Relaxed point defects in CdS (F-43m)

Each is one defect in a periodic cell, named by the atoms that it adds and removes. Nearby atoms may have rearranged, and its site needn't be the most stable one. Unless it was free, the lattice is the bulk crystal's, which may come from another functional.

One Cd vacancy (Cd31S32), relaxed in r2SCANh:
63
Lattice="0 11.7421 0 -11.7421 0 0 0 0 11.7421" pbc="T T T"
Cd -5.871 5.871 0.01
Cd -5.871 0 0.114
Cd 0 5.871 0.114
S -4.336 1.472 1.476
S -1.472 4.336 1.476
S -7.354 4.388 1.478
S -10.271 7.406 1.476
S -4.388 7.354 1.478
S -7.406 10.271 1.476
S -10.999 0.743 1.614
S -0.743 10.999 1.614
Cd -5.843 2.893 2.924
Cd -2.893 5.843 2.924
Cd -8.849 5.899 2.924
Cd -5.899 8.849 2.924
Cd -2.783 0.11 2.98
Cd -0.11 2.783 2.98
Cd -11.632 8.959 2.98
Cd -8.959 11.632 2.98
S -7.409 1.441 4.302
S -10.301 4.333 4.302
S -1.441 7.409 4.302
S -4.333 10.301 4.302
S -4.424 4.424 4.382
S -7.318 7.318 4.382
S -1.513 1.513 4.634
S -10.229 10.229 4.634
Cd -5.871 0 5.763
Cd -8.813 2.929 5.835
Cd 0 5.871 5.763
Cd -2.929 8.813 5.835
Cd -5.871 5.871 5.889
Cd 0 0 6.006
Cd -3.021 3.021 5.969
Cd -8.722 8.722 5.969
S -4.454 1.437 7.317
S -7.352 4.39 7.332
S -1.437 4.454 7.317
S -10.305 7.288 7.317
S -4.39 7.352 7.332
S -7.288 10.305 7.317
S -10.232 1.51 7.368
S -1.51 10.232 7.368
Cd -2.864 0.088 8.824
Cd -5.861 2.916 8.787
Cd -0.088 2.864 8.824
Cd -8.826 5.881 8.787
Cd -2.916 5.861 8.787
Cd -5.881 8.826 8.787
Cd -11.654 8.878 8.824
Cd -8.878 11.654 8.824
S -7.308 1.405 10.267
S -1.403 1.403 10.31
S -10.337 4.434 10.267
S -4.417 4.417 10.263
S -7.325 7.325 10.263
S -1.405 7.308 10.267
S -10.339 10.339 10.31
S -4.434 10.337 10.267
Cd -8.55 3.192 11.395
Cd -3.192 8.55 11.395
Cd -2.878 2.878 11.62
Cd -8.864 8.864 11.62
